Relaxed point defects in GaAlAsP (R3m)

Each is one defect in a periodic cell, named by the atoms that it adds and removes. Nearby atoms may have rearranged, and its site needn't be the most stable one. Unless it was free, the lattice is the bulk crystal's, which may come from another functional.

One interstitial C atom (Al12As12CGa12P12, charge +1, atomic moments summing to 0.5 μB), loosely relaxed in r2SCAN:
49
Lattice="-7.875 2.2733 -6.4316 -1.9688 -7.9566 -6.4316 -9.8438 1.1367 6.4316" pbc="T T T"
Al -9.87 -3.409 -9.647
As -7.844 -4.552 -8.909
As -11.808 -4.576 -8.735
Ga -15.856 -4.503 -6.495
Ga -7.452 -4.463 -6.5
Ga -13.783 -1.156 -6.438
Ga -9.843 -1.155 -6.425
Ga -5.903 -1.121 -6.417
Ga -7.924 2.274 -6.387
Ga -12.009 -4.526 -6.248
P -9.299 -5.96 -6.122
P -15.745 -2.259 -5.664
P -7.856 -2.297 -5.681
P -13.956 -5.669 -5.639
P -5.715 -5.736 -5.613
P -11.822 -2.224 -5.623
P -9.864 1.112 -5.632
C -10.495 -5.321 -5.161
Al -13.858 -5.665 -3.271
Al -7.88 -2.356 -3.33
Al -15.716 -2.253 -3.303
Al -3.945 -2.277 -3.284
Al -11.843 -2.2 -3.259
Al -9.89 1.147 -3.266
Al -5.908 1.126 -3.318
Al -13.855 1.201 -3.282
Al -5.891 -5.719 -3.238
Al -10.054 -5.507 -3.236
As -7.893 -0.061 -2.589
As -8 -6.718 -2.538
As -13.77 -3.397 -2.416
As -5.902 -3.43 -2.45
As -1.97 -3.395 -2.435
As -9.882 -3.294 -2.353
As -15.776 0.01 -2.438
As -3.98 -0.01 -2.425
As -11.881 0.073 -2.433
Ga -7.891 -0.314 -0.199
Ga -13.666 -3.395 0.037
Ga -11.863 0.036 0.008
Ga -3.928 -0.028 0.005
Ga -9.842 -3.391 0.088
P -11.769 -4.563 0.839
P -5.9 -1.16 0.776
P -13.786 -1.128 0.785
P -9.885 -1.097 0.786
P -15.792 2.286 0.753
Al -9.851 -1.102 3.16
As -9.933 1.151 4.033

One interstitial C atom (Al12As12CGa12P12, charge +3, atomic moments summing to 0.5 μB), loosely relaxed in r2SCAN:
49
Lattice="-7.875 2.2733 -6.4316 -1.9688 -7.9566 -6.4316 -9.8438 1.1367 6.4316" pbc="T T T"
Al -9.861 -3.454 -9.748
As -11.835 -4.555 -8.922
As -7.894 -4.555 -8.922
Ga -10.104 -1.01 -6.594
Ga -8.121 -4.686 -6.546
Ga -15.76 -4.479 -6.456
Ga -11.842 -4.542 -6.485
Ga -13.774 -1.132 -6.328
P -9.972 -5.757 -5.665
P -13.817 -5.635 -5.689
P -9.82 1.142 -5.665
P -5.932 -5.218 -5.607
C -5.912 -3.41 -5.604
P -7.49 -2.516 -5.614
P -4.359 -2.515 -5.607
P -15.73 -2.263 -5.609
P -11.794 -2.306 -5.643
Al -13.751 -5.684 -3.329
Al -9.866 -5.697 -3.304
Al -11.751 -2.311 -3.283
Al -9.861 1.126 -3.292
Al -5.953 1.145 -3.313
Al -13.778 1.211 -3.284
Al -5.916 -5.625 -3.233
Al -15.749 -2.271 -3.24
Al -7.829 -2.31 -3.235
Al -3.975 -2.297 -3.228
As -7.881 -6.771 -2.455
As -13.749 -3.419 -2.525
As -9.806 -3.439 -2.458
As -1.936 -3.434 -2.53
As -15.737 0.036 -2.527
As -11.848 -0.021 -2.501
As -7.892 -0.016 -2.489
As -3.941 0.037 -2.531
As -5.891 -3.402 -2.301
Ga -3.951 -0.33 -0.174
Ga -11.44 0.217 -0.171
Ga -11.804 -6.813 -0.05
Ga -13.56 -3.536 -0.137
Ga -7.886 -0.029 -0.054
Ga -15.745 0.261 -0.138
Ga -9.788 -3.453 -0.027
P -9.822 -1.193 0.741
P -11.718 -4.596 0.763
P -5.924 -1.104 0.786
P -15.748 2.384 0.767
Al -9.829 -1.113 3.101
As -9.855 1.128 3.963
